Relaxed surfaces of K2GaLi3Se4 (Ibam)

Miller indices refer to the conventional cell with roughly a = 5.9 Å, b = 11.8 Å, c = 13.1 Å. A slab's termination, or an adsorbate's site, needn't be the most stable one. Unless it was free, the lattice is the bulk crystal's, which may come from another functional.

A (001) slab (4 Ga, 8 K, 12 Li and 16 Se atoms), relaxed in r2SCAN:
40
Lattice="5.916 0 0 0 11.7898 0 0 0 29.3151" pbc="T T F"
K 4.547 4.403 8.414
K 4.327 10.298 8.414
Se 4.539 1.432 9.806
Se 1.587 4.495 9.805
Se 4.335 7.326 9.806
Se 1.371 10.39 9.805
Li 2.937 0.047 11.225
Ga 0.032 0.05 11.21
Li 2.929 2.864 11.226
Li 0.021 5.942 11.225
Ga 2.926 5.945 11.21
Li 0.029 8.758 11.226
Li 0.03 3.018 11.251
Li 2.928 8.913 11.251
Se 4.328 4.512 12.602
Se 4.546 10.407 12.602
Se 1.376 1.424 12.691
Se 1.582 7.319 12.691
K 4.422 1.419 14.66
K 1.464 4.476 14.655
K 4.452 7.314 14.66
K 1.494 10.371 14.655
Se 4.334 4.471 16.624
Se 4.54 10.366 16.624
Se 1.37 1.383 16.713
Se 1.588 7.278 16.713
Li 2.988 2.877 18.064
Li 5.887 3.031 18.089
Ga 2.99 5.845 18.106
Li 5.895 5.848 18.09
Li 5.886 8.771 18.064
Li 2.987 8.926 18.089
Li 2.979 11.743 18.09
Ga 5.884 11.74 18.106
Se 4.545 1.4 19.51
Se 1.581 4.463 19.509
Se 4.329 7.295 19.51
Se 1.377 10.358 19.509
K 1.589 1.492 20.901
K 1.369 7.386 20.901

A (001) slab (4 Ga, 8 K, 12 Li and 16 Se atoms), relaxed in r2SCAN with the first 16 atoms held:
40
Lattice="5.916 0 0 0 11.7898 0 0 0 27.3021" pbc="T T F"
K 4.422 1.421 12.645
K 1.464 4.474 12.645
K 4.452 7.316 12.645
K 1.494 10.369 12.645
Se 1.373 1.408 14.658
Se 4.331 4.486 14.658
Se 1.585 7.303 14.658
Se 4.543 10.381 14.658
Ga 0 0 16.083
Li 2.958 0 16.083
Li 2.958 2.87 16.083
Li 0 3.025 16.083
Li 0 5.895 16.083
Ga 2.958 5.895 16.083
Li 0 8.765 16.083
Li 2.958 8.919 16.083
Se 4.569 1.406 8.173
Se 1.611 4.488 8.173
Se 4.305 7.301 8.173
Se 1.347 10.383 8.173
Li 2.958 0 9.408
Li 2.985 2.875 9.449
Li 0.027 3.02 9.449
Li 0 5.895 9.408
Li 5.889 8.77 9.449
Li 2.931 8.915 9.449
Ga 0 0 9.486
Ga 2.958 5.895 9.486
Se 1.412 1.435 10.993
Se 4.37 4.46 10.993
Se 1.546 7.33 10.993
Se 4.504 10.355 10.993
Se 4.524 1.422 17.625
Se 1.566 4.473 17.625
Se 4.35 7.317 17.625
Se 1.392 10.368 17.625
K 1.535 1.486 19.119
K 4.493 4.409 19.119
K 1.423 7.381 19.119
K 4.381 10.304 19.119

A (123) slab (8 Ga, 16 K, 24 Li and 32 Se atoms), relaxed in r2SCAN:
80
Lattice="9.5289 0 0 -3.6206 16.3061 0 0 0 26.4462" pbc="T T F"
Li 0.758 2.337 7.754
Li -1.103 10.527 7.893
Li -2.099 14.401 7.885
Ga -0.198 6.333 8.187
Se 2.085 6.824 8.257
Se 3.168 2.704 8.376
Se -1.719 8.051 8.442
Se 0.358 15.135 8.413
Se 1.391 11.087 8.505
Se -0.848 4.143 8.588
Se 0.201 0.111 8.708
K 5.424 5.428 8.721
K 4.536 9.699 8.719
Se 6.805 12.16 8.702
K 6.238 1.369 8.823
K 3.72 13.597 8.806
Li 0.734 8.793 9.242
Ga 2.534 0.536 9.289
Li 1.703 4.525 9.346
Li -0.344 12.817 9.338
Li 2.405 7.02 10.839
Li 3.392 2.871 10.901
Ga 1.585 11.077 10.908
Li 0.728 15.055 10.928
Se 4.881 7.382 11.418
Se 5.8 3.56 11.515
Se 3.909 11.553 11.462
K -3.128 14.227 11.521
Se 3.18 15.709 11.615
Se 2.756 0.573 11.747
K -0.349 1.959 11.695
K -2.231 10.291 11.66
K 8.131 6.196 11.794
Se 0.972 8.9 11.816
Se 1.97 4.746 11.918
Se 0.144 12.751 11.908
Li 5.156 1.205 12.424
Ga 4.288 5.244 12.421
Li 3.426 9.277 12.469
Li 2.511 13.395 12.503
Li 5.234 7.612 13.944
Li 6.209 3.496 14.022
Li 4.319 11.73 13.977
Ga 3.457 15.762 14.026
Se 7.601 8.256 14.539
Se 5.775 16.261 14.529
Se 6.773 12.107 14.63
Se 8.609 4.127 14.699
K -0.386 14.81 14.653
K 2.185 2.741 14.752
Se 4.565 5.298 14.831
K 0.447 10.716 14.786
Se 5.566 1.14 14.931
K 1.344 6.78 14.925
Se 3.836 9.454 14.984
Se 2.864 13.624 15.028
Li 7.974 1.829 15.545
Li 7.016 5.952 15.518
Ga 6.16 9.929 15.538
Li 5.34 13.987 15.607
Li 0.133 0.176 17.1
Li -1.44 8.19 17.109
Ga -0.697 4.165 17.157
Li -2.518 12.214 17.204
K 5.127 3.331 17.623
K 4.025 7.409 17.64
Se 1.635 4.59 17.738
Se 0.94 8.847 17.744
K 3.208 11.308 17.728
K 2.32 15.579 17.725
Se 2.684 0.557 17.858
Se 6.354 9.92 17.941
Se 7.387 5.872 18.034
Se -0.065 12.956 18.004
Se 8.198 1.996 18.07
Se 5.66 14.183 18.189
Ga -1.586 14.673 18.259
Li 0.315 6.605 18.561
Li -0.681 10.48 18.553
Li 1.078 2.363 18.693
